Relaxed structures from a DFT study of the etch step (*Si)2(*SiH)SiCl + HCl(g) → (*Si)(*SiH)SiCl2 + *SiH (HCl breaking the Si-Si back bond) on Si(100)-(2×1), with one H on each dimer atom

They can include metastable forms and reference structures, such as a clean host or a free molecule. Learned potentials proposed many of the starting structures, and made any amorphous part.

A slab (Cl2H24Si56), relaxed in r2SCAN+rVV10 with the first 32 atoms held:
82
Lattice="10.8715 0 0 0 10.8715 0 0 0 25" pbc="T T F"
H 0.806 0.806 6.005
H 6.239 0.804 6
H 1.912 1.912 6.005
H 7.35 1.914 6
H 3.524 3.524 6.005
H 8.957 3.522 6
H 4.63 4.63 6.005
H 10.068 4.632 6
H 0.804 6.239 6
H 6.242 6.242 6.005
H 7.348 7.348 6.005
H 1.914 7.35 6
H 3.522 8.957 6
H 8.959 8.959 6.005
H 4.632 10.068 6
H 10.066 10.066 6.005
Si 0 0 6.928
Si 5.436 0 6.928
Si 2.718 2.718 6.928
Si 8.154 2.718 6.928
Si 0 5.436 6.928
Si 5.436 5.436 6.928
Si 2.718 8.154 6.928
Si 8.154 8.154 6.928
Si 4.077 1.359 8.287
Si 9.513 1.359 8.287
Si 1.359 4.077 8.287
Si 6.795 4.077 8.287
Si 4.077 6.795 8.287
Si 9.513 6.795 8.287
Si 1.359 9.513 8.287
Si 6.795 9.513 8.287
Si 8.132 0.022 9.644
Si 5.461 2.694 9.643
Si 10.848 2.741 9.642
Si 8.173 5.414 9.644
Si 2.694 5.461 9.643
Si 0.023 8.132 9.643
Si 5.412 8.176 9.644
Si 2.742 10.847 9.643
Si 1.357 1.355 10.915
Si 4.079 4.08 10.912
Si 6.791 6.796 10.923
Si 9.513 9.512 10.92
Si 6.796 1.356 11.085
Si 9.511 4.077 11.08
Si 1.361 6.8 11.084
Si 4.077 9.511 11.085
Si 2.725 2.714 12.219
Si 5.432 5.432 12.241
Si 8.154 8.153 12.236
Si 0.003 10.868 12.238
Si 8.158 2.714 12.482
Si 10.866 5.444 12.475
Si 2.713 8.161 12.493
Si 5.439 10.864 12.485
Si 9.591 1.281 13.726
Si 4.001 1.429 13.714
Si 1.421 3.993 13.696
Si 6.728 4.151 13.724
Si 4.157 6.735 13.736
Si 9.439 6.875 13.729
Si 6.875 9.432 13.732
Si 1.284 9.594 13.742
Si 2.213 0.523 14.948
Si 0.507 2.217 14.941
Si 4.943 3.207 14.93
Si 3.233 4.899 14.885
Si 7.655 5.937 14.948
Si 5.955 7.642 14.961
Si 10.368 8.659 14.958
Si 8.664 10.364 14.951
H 2.598 0.18 16.342
H 0.134 2.613 16.329
H 5.275 2.865 16.344
H 8.036 5.554 16.339
H 8.283 10.746 16.342
H 5.58 8.018 16.354
H 10.74 8.277 16.351
Cl 2.654 5.318 16.868
H 2.906 7.478 17.52
Cl 2.946 8.677 18

A slab (Cl2H24Si56), relaxed in r2SCAN+rVV10 with the first 32 atoms held:
82
Lattice="10.8715 0 0 0 10.8715 0 0 0 25" pbc="T T F"
H 0.806 0.806 6.006
H 6.239 0.804 6
H 1.912 1.912 6.006
H 7.35 1.914 6
H 3.524 3.524 6.006
H 8.957 3.522 6
H 4.63 4.63 6.006
H 10.068 4.632 6
H 0.804 6.239 6
H 6.242 6.242 6.006
H 7.348 7.348 6.006
H 1.914 7.35 6
H 3.522 8.957 6
H 8.959 8.959 6.006
H 4.632 10.068 6
H 10.066 10.066 6.006
Si 0 0 6.928
Si 5.436 0 6.928
Si 2.718 2.718 6.928
Si 8.154 2.718 6.928
Si 0 5.436 6.928
Si 5.436 5.436 6.928
Si 2.718 8.154 6.928
Si 8.154 8.154 6.928
Si 4.077 1.359 8.287
Si 9.513 1.359 8.287
Si 1.359 4.077 8.287
Si 6.795 4.077 8.287
Si 4.077 6.795 8.287
Si 9.513 6.795 8.287
Si 1.359 9.513 8.287
Si 6.795 9.513 8.287
Si 2.728 0.01 9.639
Si 8.124 0.025 9.641
Si 5.444 2.695 9.646
Si 8.205 5.401 9.644
Si 2.691 5.453 9.645
Si 0.024 8.114 9.641
Si 5.416 8.178 9.636
Si 10.856 2.743 9.657
Si 4.054 4.065 10.933
Si 6.821 6.793 10.887
Si 9.509 9.5 10.894
Si 1.369 1.388 10.959
Si 4.079 9.551 11.04
Si 6.781 1.363 11.08
Si 9.542 4.077 11.121
Si 1.355 6.774 11.093
Si 5.457 5.43 12.175
Si 8.162 8.141 12.223
Si 10.856 10.857 12.202
Si 2.723 2.74 12.334
Si 2.706 8.211 12.399
Si 8.132 2.723 12.477
Si 5.427 10.868 12.486
Si 0.039 5.421 12.574
Si 4.198 6.816 13.549
Si 9.524 1.223 13.669
Si 6.692 4.17 13.714
Si 9.423 6.864 13.74
Si 6.852 9.404 13.704
Si 1.26 9.572 13.689
Si 3.997 1.397 13.783
Si 1.407 3.925 13.911
H 3.293 5.799 14.168
Si 7.62 5.946 14.949
Si 5.908 7.637 14.934
Si 10.355 8.655 14.938
Si 8.628 10.331 14.926
Si 2.166 0.445 14.958
Si 0.389 2.08 14.953
Si 5.042 3.119 15.027
Si 3.036 4.27 15.679
H 10.777 2.402 16.323
H 5.639 2.62 16.3
H 7.982 5.558 16.344
H 5.493 8.049 16.303
H 10.75 8.295 16.331
H 8.256 10.742 16.311
H 2.517 10.86 16.331
Cl 3.014 6.055 16.75
Cl 2.578 2.966 17.264
